Relaxed structures from a DFT study of these cases:
- Ti on Si's site in MoSi2 (I4/mmm)
- Ti on Mo's site in MoSi2 (I4/mmm)

They can include metastable forms and reference structures, such as a clean host or a free molecule. Learned potentials proposed many of the starting structures, and made any amorphous part.

A periodic cell (Mo74Si150Ti), relaxed in r2SCAN:
225
Lattice="-16.0086 0 0 0 16.0086 0 -8.0043 8.0043 -11.7282" pbc="T T T"
Si -22.422 9.595 -10.444
Si -19.211 9.607 -10.439
Si -16.009 9.606 -10.439
Si -12.806 9.607 -10.439
Si -9.595 9.595 -10.444
Si -22.41 12.806 -10.439
Si -19.211 12.806 -10.439
Si -16.009 12.807 -10.44
Si -12.806 12.806 -10.439
Si -9.607 12.806 -10.439
Si -22.411 16.009 -10.439
Si -19.21 16.009 -10.44
Si -16.009 16.009 -10.439
Si -12.807 16.009 -10.44
Si -9.606 16.009 -10.439
Si -22.41 19.211 -10.439
Si -19.211 19.211 -10.439
Si -16.009 19.21 -10.44
Si -12.806 19.211 -10.439
Si -9.607 19.211 -10.439
Si -22.422 22.422 -10.444
Si -19.211 22.41 -10.439
Si -16.009 22.411 -10.439
Si -12.806 22.41 -10.439
Si -9.595 22.422 -10.444
Si -20.81 8.004 -9.108
Si -17.61 8.004 -9.107
Si -14.407 8.004 -9.107
Si -11.207 8.004 -9.108
Si -8.004 8.004 -9.142
Si -20.817 11.2 -9.111
Si -17.61 11.206 -9.107
Si -14.407 11.206 -9.107
Si -11.2 11.2 -9.111
Si -8.004 11.207 -9.108
Si -20.811 14.407 -9.107
Si -17.61 14.408 -9.106
Si -14.408 14.408 -9.106
Si -11.206 14.407 -9.107
Si -8.004 14.407 -9.107
Si -20.811 17.61 -9.107
Si -17.61 17.61 -9.106
Si -14.408 17.61 -9.106
Si -11.206 17.61 -9.107
Si -8.004 17.61 -9.107
Si -20.817 20.817 -9.111
Si -17.61 20.811 -9.107
Si -14.407 20.811 -9.107
Si -11.2 20.817 -9.111
Si -8.004 20.81 -9.108
Mo -19.208 6.403 -7.817
Mo -16.009 6.403 -7.819
Mo -12.81 6.403 -7.817
Mo -9.61 6.398 -7.811
Mo -6.398 6.398 -7.811
Mo -19.208 9.606 -7.817
Mo -16.009 9.605 -7.819
Mo -12.81 9.606 -7.817
Mo -9.61 9.61 -7.811
Mo -6.398 9.61 -7.811
Mo -19.211 12.807 -7.819
Mo -16.009 12.806 -7.82
Mo -12.807 12.807 -7.819
Mo -9.606 12.81 -7.817
Mo -6.403 12.81 -7.817
Mo -19.211 16.009 -7.82
Mo -16.009 16.009 -7.819
Mo -12.806 16.009 -7.82
Mo -9.605 16.009 -7.819
Mo -6.403 16.009 -7.819
Mo -19.211 19.211 -7.819
Mo -16.009 19.211 -7.82
Mo -12.807 19.211 -7.819
Mo -9.606 19.208 -7.817
Mo -6.403 19.208 -7.817
Si -17.61 4.802 -6.53
Si -14.408 4.802 -6.53
Si -11.205 4.803 -6.53
Si -8.004 4.805 -6.531
Si -4.803 4.803 -6.53
Si -17.61 8.004 -6.53
Si -14.407 8.004 -6.53
Si -11.204 8.004 -6.531
Si -8.004 8.004 -6.542
Si -4.805 8.004 -6.531
Si -17.61 11.206 -6.53
Si -14.408 11.206 -6.53
Si -11.205 11.205 -6.53
Si -8.004 11.204 -6.531
Si -4.803 11.205 -6.53
Si -17.61 14.407 -6.528
Si -14.407 14.407 -6.528
Si -11.206 14.408 -6.53
Si -8.004 14.407 -6.53
Si -4.802 14.408 -6.53
Si -17.61 17.61 -6.528
Si -14.407 17.61 -6.528
Si -11.206 17.61 -6.53
Si -8.004 17.61 -6.53
Si -4.802 17.61 -6.53
Si -19.211 6.403 -5.198
Si -16.009 6.403 -5.198
Si -12.807 6.403 -5.198
Si -9.606 6.403 -5.2
Si -6.403 6.403 -5.2
Si -19.211 9.605 -5.198
Si -16.009 9.606 -5.198
Si -12.807 9.605 -5.198
Si -9.606 9.606 -5.2
Si -6.403 9.606 -5.2
Si -19.21 12.808 -5.198
Si -16.009 12.809 -5.197
Si -12.808 12.808 -5.198
Si -9.605 12.807 -5.198
Si -6.403 12.807 -5.198
Si -19.208 16.009 -5.197
Si -16.009 16.009 -5.186
Si -12.809 16.009 -5.197
Si -9.606 16.009 -5.198
Si -6.403 16.009 -5.198
Si -19.21 19.21 -5.198
Si -16.009 19.208 -5.197
Si -12.808 19.21 -5.198
Si -9.605 19.211 -5.198
Si -6.403 19.211 -5.198
Mo -17.61 4.805 -3.911
Mo -14.407 4.805 -3.911
Mo -11.206 4.802 -3.909
Mo -8.004 4.802 -3.908
Mo -4.802 4.802 -3.909
Mo -17.609 8.004 -3.909
Mo -14.408 8.004 -3.909
Mo -11.207 8.004 -3.908
Mo -8.004 8.004 -3.909
Mo -4.802 8.004 -3.908
Mo -17.61 11.203 -3.911
Mo -14.407 11.203 -3.911
Mo -11.206 11.206 -3.909
Mo -8.004 11.207 -3.908
Mo -4.802 11.206 -3.909
Mo -17.615 14.402 -3.917
Mo -14.402 14.402 -3.917
Mo -11.203 14.407 -3.911
Mo -8.004 14.408 -3.909
Mo -4.805 14.407 -3.911
Mo -17.615 17.615 -3.917
Mo -14.402 17.615 -3.917
Mo -11.203 17.61 -3.911
Mo -8.004 17.609 -3.909
Mo -4.805 17.61 -3.911
Si -16.009 3.203 -2.62
Si -12.813 3.196 -2.617
Si -9.606 3.202 -2.621
Si -6.403 3.202 -2.621
Si -3.196 3.196 -2.617
Si -16.009 6.403 -2.621
Si -12.806 6.403 -2.621
Si -9.605 6.403 -2.622
Si -6.403 6.403 -2.622
Si -3.202 6.403 -2.621
Si -16.009 9.606 -2.621
Si -12.806 9.606 -2.621
Si -9.605 9.605 -2.622
Si -6.403 9.605 -2.622
Si -3.202 9.606 -2.621
Si -16.009 12.805 -2.62
Si -12.813 12.813 -2.617
Si -9.606 12.806 -2.621
Si -6.403 12.806 -2.621
Si -3.196 12.813 -2.617
Si -16.009 16.009 -2.586
Si -12.805 16.009 -2.62
Si -9.606 16.009 -2.621
Si -6.403 16.009 -2.621
Si -3.203 16.009 -2.62
Si -14.418 1.591 -1.284
Si -11.206 1.603 -1.29
Si -8.004 1.602 -1.289
Si -4.802 1.603 -1.29
Si -1.591 1.591 -1.284
Si -14.406 4.802 -1.29
Si -11.207 4.802 -1.289
Si -8.004 4.803 -1.289
Si -4.802 4.802 -1.289
Si -1.603 4.802 -1.29
Si -14.407 8.004 -1.289
Si -11.206 8.004 -1.289
Si -8.004 8.004 -1.289
Si -4.803 8.004 -1.289
Si -1.602 8.004 -1.289
Si -14.406 11.206 -1.29
Si -11.207 11.207 -1.289
Si -8.004 11.206 -1.289
Si -4.802 11.207 -1.289
Si -1.603 11.206 -1.29
Si -14.418 14.418 -1.284
Si -11.206 14.406 -1.29
Si -8.004 14.407 -1.289
Si -4.802 14.406 -1.29
Si -1.591 14.418 -1.284
Mo -12.79 0 0
Mo -9.604 0 0
Mo -6.404 0 0
Mo -3.218 0 0
Ti 0 0 0
Mo -12.802 3.207 0
Mo -9.604 3.202 0
Mo -6.405 3.202 0
Mo -3.207 3.207 0
Mo 0 3.218 0
Mo -12.807 6.405 0
Mo -9.605 6.403 0
Mo -6.403 6.403 0
Mo -3.202 6.405 0
Mo 0 6.404 0
Mo -12.807 9.604 0
Mo -9.605 9.605 0
Mo -6.403 9.605 0
Mo -3.202 9.604 0
Mo 0 9.604 0
Mo -12.802 12.802 0
Mo -9.604 12.807 0
Mo -6.405 12.807 0
Mo -3.207 12.802 0
Mo 0 12.79 0

A periodic cell (Mo75Si149Ti), relaxed in r2SCAN:
225
Lattice="-16.0086 0 0 0 16.0086 0 -8.0043 8.0043 -11.7282" pbc="T T T"
Mo -11.227 8.025 -11.693
Mo -7.983 8.025 -11.693
Mo -11.227 20.79 -11.693
Mo -7.983 20.79 -11.693
Si -22.407 9.611 -10.436
Si -19.212 9.604 -10.441
Si -16.007 9.604 -10.441
Si -12.812 9.611 -10.436
Si -9.605 9.616 -10.424
Si -22.414 12.805 -10.441
Si -19.21 12.807 -10.443
Si -16.008 12.807 -10.443
Si -12.805 12.805 -10.441
Si -9.605 12.806 -10.44
Si -22.414 16.01 -10.441
Si -19.21 16.009 -10.443
Si -16.008 16.009 -10.443
Si -12.805 16.01 -10.441
Si -9.605 16.01 -10.44
Si -22.407 19.205 -10.436
Si -19.212 19.212 -10.441
Si -16.007 19.212 -10.441
Si -12.812 19.205 -10.436
Si -9.605 19.2 -10.424
Si -22.401 22.412 -10.424
Si -19.211 22.412 -10.44
Si -16.008 22.412 -10.44
Si -12.818 22.412 -10.424
Si -9.605 22.412 -10.422
Si -20.81 8.004 -9.104
Si -17.609 8.004 -9.107
Si -14.408 8.004 -9.104
Si -11.208 8.007 -9.093
Si -8.002 8.007 -9.093
Si -20.81 11.207 -9.108
Si -17.609 11.204 -9.11
Si -14.409 11.207 -9.108
Si -11.206 11.207 -9.104
Si -8.005 11.207 -9.104
Si -20.813 14.408 -9.11
Si -17.609 14.408 -9.111
Si -14.405 14.408 -9.11
Si -11.205 14.408 -9.107
Si -8.005 14.408 -9.107
Si -20.81 17.608 -9.108
Si -17.609 17.612 -9.11
Si -14.409 17.608 -9.108
Si -11.206 17.609 -9.104
Si -8.005 17.609 -9.104
Si -20.81 20.811 -9.104
Si -17.609 20.812 -9.107
Si -14.408 20.811 -9.104
Si -11.208 20.809 -9.093
Si -8.002 20.809 -9.093
Mo -19.21 6.403 -7.818
Mo -16.009 6.403 -7.818
Mo -12.808 6.403 -7.809
Mo -9.605 6.403 -7.821
Mo -6.402 6.403 -7.809
Mo -19.211 9.604 -7.82
Mo -16.008 9.604 -7.82
Mo -12.808 9.607 -7.815
Mo -9.605 9.607 -7.809
Mo -6.402 9.607 -7.815
Mo -19.212 12.805 -7.826
Mo -16.007 12.805 -7.826
Mo -12.805 12.807 -7.82
Mo -9.605 12.807 -7.818
Mo -6.405 12.807 -7.82
Mo -19.212 16.01 -7.826
Mo -16.007 16.01 -7.826
Mo -12.805 16.009 -7.82
Mo -9.605 16.009 -7.818
Mo -6.405 16.009 -7.82
Mo -19.211 19.212 -7.82
Mo -16.008 19.212 -7.82
Mo -12.808 19.209 -7.815
Mo -9.605 19.209 -7.809
Mo -6.402 19.209 -7.815
Si -17.609 4.803 -6.531
Si -14.409 4.802 -6.529
Si -11.206 4.802 -6.524
Si -8.004 4.802 -6.524
Si -4.801 4.802 -6.529
Si -17.609 8.004 -6.531
Si -14.409 8.005 -6.529
Si -11.206 8.005 -6.524
Si -8.004 8.005 -6.524
Si -4.801 8.005 -6.529
Si -17.609 11.204 -6.537
Si -14.407 11.205 -6.534
Si -11.206 11.207 -6.529
Si -8.004 11.207 -6.529
Si -4.803 11.205 -6.534
Si -17.609 14.408 -6.544
Si -14.406 14.408 -6.537
Si -11.205 14.408 -6.531
Si -8.005 14.408 -6.531
Si -4.805 14.408 -6.537
Si -17.609 17.611 -6.537
Si -14.407 17.61 -6.534
Si -11.206 17.608 -6.529
Si -8.004 17.608 -6.529
Si -4.803 17.61 -6.534
Si -19.21 6.403 -5.196
Si -16.009 6.403 -5.196
Si -12.808 6.403 -5.193
Si -9.605 6.403 -5.193
Si -6.402 6.403 -5.193
Si -19.209 9.601 -5.201
Si -16.01 9.601 -5.201
Si -12.805 9.603 -5.197
Si -9.605 9.607 -5.193
Si -6.405 9.603 -5.197
Si -19.213 12.804 -5.214
Si -16.006 12.804 -5.214
Si -12.803 12.808 -5.201
Si -9.605 12.807 -5.196
Si -6.408 12.808 -5.201
Si -19.213 16.011 -5.214
Si -16.006 16.011 -5.214
Si -12.803 16.008 -5.201
Si -9.605 16.008 -5.196
Si -6.408 16.008 -5.201
Si -19.209 19.215 -5.201
Si -16.01 19.215 -5.201
Si -12.805 19.212 -5.197
Si -9.605 19.209 -5.193
Si -6.405 19.212 -5.197
Mo -17.609 4.805 -3.908
Mo -14.408 4.802 -3.909
Mo -11.206 4.803 -3.907
Mo -8.004 4.803 -3.907
Mo -4.803 4.802 -3.909
Mo -17.609 8.002 -3.908
Mo -14.408 8.005 -3.909
Mo -11.206 8.004 -3.907
Mo -8.004 8.004 -3.907
Mo -4.803 8.005 -3.909
Mo -17.609 11.192 -3.924
Mo -14.408 11.207 -3.91
Mo -11.207 11.206 -3.909
Mo -8.003 11.206 -3.909
Mo -4.802 11.207 -3.91
Mo -17.609 14.408 -3.947
Mo -14.393 14.408 -3.924
Mo -11.204 14.408 -3.908
Mo -8.006 14.408 -3.908
Mo -4.817 14.408 -3.924
Mo -17.609 17.624 -3.924
Mo -14.408 17.609 -3.91
Mo -11.207 17.609 -3.909
Mo -8.003 17.609 -3.909
Mo -4.802 17.609 -3.91
Si -15.987 12.786 -2.651
Si -3.223 12.786 -2.651
Si -15.987 16.03 -2.651
Si -3.223 16.03 -2.651
Si -16.012 3.202 -2.62
Si -12.806 3.202 -2.621
Si -9.605 3.201 -2.62
Si -6.404 3.202 -2.621
Si -3.198 3.202 -2.62
Si -16.01 6.403 -2.62
Si -12.807 6.403 -2.62
Si -9.605 6.403 -2.619
Si -6.403 6.403 -2.62
Si -3.201 6.403 -2.62
Si -16.012 9.605 -2.62
Si -12.806 9.604 -2.621
Si -9.605 9.606 -2.62
Si -6.404 9.604 -2.621
Si -3.198 9.605 -2.62
Si -12.806 12.81 -2.62
Si -9.605 12.808 -2.62
Si -6.404 12.81 -2.62
Si -12.806 16.005 -2.62
Si -9.605 16.007 -2.62
Si -6.404 16.005 -2.62
Si -14.402 1.607 -1.288
Si -11.207 1.6 -1.287
Si -8.004 1.6 -1.287
Si -4.808 1.607 -1.288
Si -1.601 1.57 -1.291
Si -14.409 4.802 -1.287
Si -11.206 4.802 -1.287
Si -8.004 4.802 -1.287
Si -4.801 4.802 -1.287
Si -1.601 4.801 -1.288
Si -14.409 8.005 -1.287
Si -11.206 8.004 -1.287
Si -8.004 8.004 -1.287
Si -4.801 8.005 -1.287
Si -1.601 8.005 -1.288
Si -14.402 11.2 -1.288
Si -11.207 11.207 -1.287
Si -8.004 11.207 -1.287
Si -4.808 11.2 -1.288
Si -1.601 11.237 -1.291
Si -14.439 14.408 -1.291
Si -11.207 14.408 -1.288
Si -8.003 14.408 -1.288
Si -4.771 14.408 -1.291
Ti -1.601 14.408 -1.309
Mo -12.809 -0.001 0
Mo -9.605 -0.001 0
Mo -6.402 -0.001 0
Mo -12.806 3.203 0
Mo -9.605 3.2 -0.001
Mo -6.405 3.203 0
Mo -3.201 3.2 0
Mo -0.001 3.2 0
Mo -12.808 6.403 -0.001
Mo -9.605 6.403 -0.001
Mo -6.402 6.403 -0.001
Mo -3.201 6.403 0
Mo -0.001 6.403 0
Mo -12.806 9.604 0
Mo -9.605 9.607 -0.001
Mo -6.405 9.604 0
Mo -3.201 9.607 0
Mo -0.001 9.607 0
Mo -12.809 12.808 0
Mo -9.605 12.808 0
Mo -6.402 12.808 0
